Relaxed structures: GaAs/In0.1875Al0.3125Ga0.5As0.625P0.375 on GaAs(001)

Each layer is strained to the substrate's lattice, and an alloy is one quasirandom cell.

Bulk In0.1875Al0.3125Ga0.5As0.625P0.375, strained in its (001) plane (5 Al, 10 As, 8 Ga, 3 In and 6 P atoms), relaxed in r2SCAN+rVV10:
32
Lattice="7.9917 0 0 0 7.9917 0 0 0 11.3178" pbc="T T T"
Ga 4.02 0.046 0.656
Al 7.969 0.091 0.679
Ga 0.031 3.897 0.718
Ga 3.966 3.946 0.687
As 2.003 0.11 2.028
P 2.005 3.886 2.024
As 5.989 0.017 2.113
As 5.987 3.975 2.113
Ga 5.987 1.993 3.534
Ga 2.008 2.051 3.483
In 1.995 5.946 3.49
Ga 5.992 5.997 3.537
As 0.014 2.007 4.912
As 3.985 1.998 4.914
As 4.074 5.99 5.049
As 7.908 5.992 5.053
Al 0.037 0.052 6.388
Al 3.96 0.052 6.388
Ga 4.053 3.938 6.385
Al 7.936 3.949 6.393
P 2.002 0.113 7.736
As 2.004 3.894 7.73
As 5.99 0.116 7.752
P 5.989 3.879 7.753
Al 2.004 1.966 9.23
Ga 5.987 2.045 9.241
In 5.954 5.946 9.204
In 2.037 6.031 9.194
P 4.004 2.004 10.581
P 7.984 2.005 10.572
As 0.005 5.983 10.774
P 3.989 5.986 10.772

A superlattice of the two layers (6 Al, 41 As, 38 Ga, 4 In and 7 P atoms), relaxed in r2SCAN:
96
Lattice="7.9917 0 0 0 7.9917 0 0 0 33.9307" pbc="T T T"
Ga 4.003 0.009 0.728
Ga 7.985 0.015 0.72
Ga 4.011 3.991 0.748
Ga 7.976 3.985 0.739
As 5.996 0.018 2.148
As 1.995 4.001 2.135
As 1.996 7.988 2.129
As 5.996 3.98 2.168
Ga 1.997 1.997 3.542
Ga 1.996 5.995 3.549
Ga 5.996 5.999 3.547
Ga 5.994 1.994 3.58
As 0.009 1.996 4.97
As 3.987 1.996 4.969
As 0 5.996 4.963
As 3.995 5.996 4.959
Ga 0.002 3.997 6.375
Ga 3.993 3.998 6.373
Ga 0.002 7.99 6.377
Ga 3.993 7.99 6.376
As 5.993 -0.001 7.784
As 1.998 3.997 7.789
As 5.993 3.995 7.784
As 1.998 7.99 7.789
Ga 1.998 1.996 9.199
Ga 5.993 1.997 9.196
Ga 1.997 5.994 9.198
Ga 5.993 5.993 9.196
As 3.996 1.995 10.611
As 7.99 1.995 10.611
As 0 5.994 10.608
As 3.995 5.994 10.607
Ga 0.002 3.996 12.019
Ga 3.993 3.996 12.017
Ga 3.997 7.988 12.025
Ga 7.99 7.988 12.025
As 1.999 3.993 13.433
As 5.992 4.002 13.423
As 1.997 7.99 13.437
As 5.993 7.983 13.441
Ga 5.992 2.007 14.826
Ga 1.997 5.989 14.847
Ga 1.997 1.998 14.851
Ga 5.993 5.981 14.859
As 4.01 2.002 16.25
As 7.975 1.999 16.248
As 0.006 5.981 16.27
As 3.989 5.981 16.27
Ga 4.008 0.004 17.658
Al 7.977 0.003 17.653
Ga 0.02 3.981 17.685
Ga 3.975 3.982 17.691
As 1.994 0.076 19.021
P 1.995 3.918 18.999
As 5.995 4.01 19.107
As 5.996 7.975 19.093
Ga 1.996 2.055 20.438
Ga 5.996 1.991 20.488
In 1.995 5.94 20.511
Ga 5.991 6 20.555
As 0.013 2.007 21.884
As 3.984 1.999 21.868
As 4.075 5.99 22.057
As 7.907 5.992 22.062
Al 0.039 0.06 23.372
Al 3.959 0.064 23.366
Ga 4.054 3.927 23.365
Al 7.936 3.941 23.378
P 2.005 0.119 24.715
As 5.99 0.121 24.729
As 2.004 3.89 24.711
P 5.989 3.876 24.732
Al 2.006 1.966 26.207
Ga 5.989 2.047 26.216
In 5.956 5.949 26.179
In 2.036 6.034 26.17
P 4.005 2.005 27.549
P 7.986 2.005 27.541
P 3.991 5.987 27.748
As 0.005 5.985 27.756
Ga 4.028 0.053 28.944
Al 7.967 0.101 28.97
Ga 0.037 3.888 29.009
Ga 3.963 3.94 28.974
As 2.006 0.131 30.305
P 2.009 3.872 30.319
As 5.991 0.034 30.41
As 5.987 3.963 30.393
In 1.997 5.961 31.736
Ga 2.013 2.043 31.798
Ga 5.982 2.006 31.849
Ga 5.993 5.989 31.792
As 0.012 2.01 33.226
As 3.985 2.011 33.249
As 4.073 5.988 33.281
As 7.913 5.988 33.28
